Relaxed crystal structures

NaAgBiO3 (Pnn2), relaxed in r2SCAN:
{"group": "Pnn2", "cell": {"a": 6.015, "b": 6.253, "c": 9.682}, "sites": [["Na", "4c", 0.0171, 0.2439, 0], ["Ag", "4c", 0.2454, 0.0009, 0.2537], ["Bi", "2a", 0, 0, 0.6437], ["Bi", "2b", 0, 0.5, 0.3533], ["O", "4c", 0.1181, 0.7145, 0.4999], ["O", "4c", 0.1689, 0.684, 0.1924], ["O", "4c", 0.1941, 0.8202, 0.8175]]}

Li2BiO3 (C2), relaxed in r2SCAN:
{"group": "C2", "cell": {"a": 5.417, "b": 9.618, "c": 5.528, "beta": 109.12}, "sites": [["Bi", "2a", 0, 0.09, 0], ["Bi", "2b", 0, 0.9026, 0.5], ["Li", "2a", 0, 0.4198, 0], ["Li", "2a", 0, 0.7331, 0], ["Li", "2b", 0, 0.5736, 0.5], ["Li", "2b", 0, 0.2306, 0.5], ["O", "4c", 0.2367, 0.2414, 0.2378], ["O", "4c", 0.7649, 0.0866, 0.2446], ["O", "4c", 0.7504, 0.9356, 0.768]]}

Na3AgBi2O6 (C2), relaxed in r2SCAN:
{"group": "C2", "cell": {"a": 5.859, "b": 10.239, "c": 5.782, "beta": 108.89}, "sites": [["Bi", "2a", 0, 0.09, 0], ["Bi", "2b", 0, 0.9173, 0.5], ["Na", "2a", 0, 0.4148, 0], ["Na", "2a", 0, 0.7479, 0], ["Na", "2b", 0, 0.5888, 0.5], ["Ag", "2b", 0, 0.2676, 0.5], ["O", "4c", 0.2236, 0.2335, 0.2194], ["O", "4c", 0.7859, 0.0666, 0.2479], ["O", "4c", 0.7816, 0.9422, 0.7671]]}

Na3AgBi2O6 (C2), relaxed in r2SCAN:
{"group": "C2", "cell": {"a": 6.093, "b": 10.113, "c": 5.821, "beta": 112.05}, "sites": [["Bi", "2a", 0, 0.09, 0], ["Bi", "2b", 0, 0.9178, 0.5], ["Ag", "2a", 0, 0.4203, 0], ["Na", "2a", 0, 0.7447, 0], ["Na", "2b", 0, 0.5841, 0.5], ["Na", "2b", 0, 0.2628, 0.5], ["O", "4c", 0.2321, 0.2319, 0.2271], ["O", "4c", 0.7996, 0.0771, 0.244], ["O", "4c", 0.789, 0.9381, 0.7562]]}

Na3AgBi2O6 (C2), relaxed in r2SCAN:
{"group": "C2", "cell": {"a": 5.894, "b": 10.394, "c": 5.698, "beta": 107.79}, "sites": [["Bi", "2a", 0, 0.09, 0], ["Bi", "2b", 0, 0.9159, 0.5], ["Na", "2a", 0, 0.4184, 0], ["Ag", "2a", 0, 0.7509, 0], ["Na", "2b", 0, 0.5926, 0.5], ["Na", "2b", 0, 0.2524, 0.5], ["O", "4c", 0.2211, 0.2331, 0.2135], ["O", "4c", 0.7954, 0.0648, 0.2579], ["O", "4c", 0.7749, 0.9486, 0.7632]]}

Na3AgBi2O6 (C2), relaxed in HSE06:
{"group": "C2", "cell": {"a": 6.138, "b": 9.977, "c": 5.864, "beta": 111.25}, "sites": [["Bi", "2a", 0, 0.09, 0], ["Bi", "2b", 0, 0.9198, 0.5], ["Na", "2a", 0, 0.4216, 0], ["Na", "2a", 0, 0.7435, 0], ["Ag", "2b", 0, 0.5943, 0.5], ["Na", "2b", 0, 0.261, 0.5], ["O", "4c", 0.2192, 0.2358, 0.2166], ["O", "4c", 0.8029, 0.0725, 0.2378], ["O", "4c", 0.7916, 0.9387, 0.7618]]}

NaAg3Bi2O6 (C2), relaxed in HSE06:
{"group": "C2", "cell": {"a": 6.027, "b": 10.512, "c": 6.683, "beta": 108.32}, "sites": [["Bi", "2a", 0, 0.1667, 0], ["Bi", "2a", 0, 0.8338, 0], ["Na", "2a", 0, 0.5002, 0], ["Ag", "2b", 0, 0.0212, 0.5], ["Ag", "2b", 0, 0.3111, 0.5], ["Ag", "2b", 0, 0.6684, 0.5], ["O", "4c", 0.9262, 0.015, 0.1756], ["O", "4c", 0.9004, 0.3112, 0.1743], ["O", "4c", 0.3594, 0.1756, 0.1744]]}

KAg3Bi2O6 (C2), relaxed in r2SCAN:
{"group": "C2", "cell": {"a": 6.149, "b": 10.904, "c": 6.747, "beta": 108.4}, "sites": [["Bi", "2a", 0, 0.1667, 0], ["Bi", "2a", 0, 0.8348, 0], ["K", "2a", 0, 0.5001, 0], ["Ag", "2b", 0, 0.023, 0.5], ["Ag", "2b", 0, 0.2947, 0.5], ["Ag", "2b", 0, 0.6889, 0.5], ["O", "4c", 0.9574, 0.0144, 0.184], ["O", "4c", 0.8854, 0.2994, 0.1793], ["O", "4c", 0.3565, 0.1922, 0.1791]]}

LiAg3Bi2O6 (C2), relaxed in r2SCAN:
{"group": "C2", "cell": {"a": 5.843, "b": 10.119, "c": 6.655, "beta": 107.29}, "sites": [["Bi", "2a", 0, 0.1667, 0], ["Bi", "2a", 0, 0.833, 0], ["Li", "2a", 0, 0.5001, 0], ["Ag", "2b", 0, 0.021, 0.5], ["Ag", "2b", 0, 0.3256, 0.5], ["Ag", "2b", 0, 0.6508, 0.5], ["O", "4c", 0.8982, 0.0137, 0.1748], ["O", "4c", 0.9113, 0.3248, 0.1743], ["O", "4c", 0.3697, 0.1607, 0.1742]]}

NaAg3Bi2O6 (P6322), relaxed in r2SCAN:
{"group": "P6_322", "cell": {"a": 6.014, "c": 12.745}, "sites": [["Na", "2b", 0, 0, 0.25], ["Bi", "2c", "1/3", "2/3", 0.25], ["Bi", "2d", "1/3", "2/3", 0.75], ["Ag", "6g", 0.3683, 0, 0], ["O", "12i", 0.3466, 0.9742, 0.1618]]}

LiAg3Bi2O6 (P6322), relaxed in r2SCAN:
{"group": "P6_322", "cell": {"a": 5.831, "c": 12.693}, "sites": [["Li", "2b", 0, 0, 0.25], ["Bi", "2c", "1/3", "2/3", 0.25], ["Bi", "2d", "1/3", "2/3", 0.75], ["Ag", "6g", 0.3332, 0, 0], ["O", "12i", 0.3217, 0.9722, 0.1627]]}

NaAg3Bi2O6 (P-6c2), relaxed in r2SCAN:
{"group": "P-6c2", "cell": {"a": 6.017, "c": 12.765}, "sites": [["Na", "2a", 0, 0, 0], ["Bi", "2c", "1/3", "2/3", 0], ["Bi", "2e", "2/3", "1/3", 0], ["Ag", "6k", 0.335, 0.9627, 0.25], ["O", "12l", 0.346, 0.9739, 0.0878]]}

NaAg3Bi2O6 (C2/c), relaxed in r2SCAN:
{"group": "C2/c", "cell": {"a": 6.038, "b": 10.38, "c": 13.354, "beta": 107.73}, "sites": [["Bi", "4e", 0, 0.1591, 0.25], ["Bi", "4e", 0, 0.8255, 0.25], ["Na", "4e", 0, 0.4928, 0.25], ["Ag", "4a", 0, 0, 0], ["Ag", "8f", 0.0337, 0.3236, 0.4992], ["O", "8f", 0.9195, 0.0043, 0.3381], ["O", "8f", 0.8983, 0.3069, 0.3378], ["O", "8f", 0.3586, 0.1648, 0.3385]]}
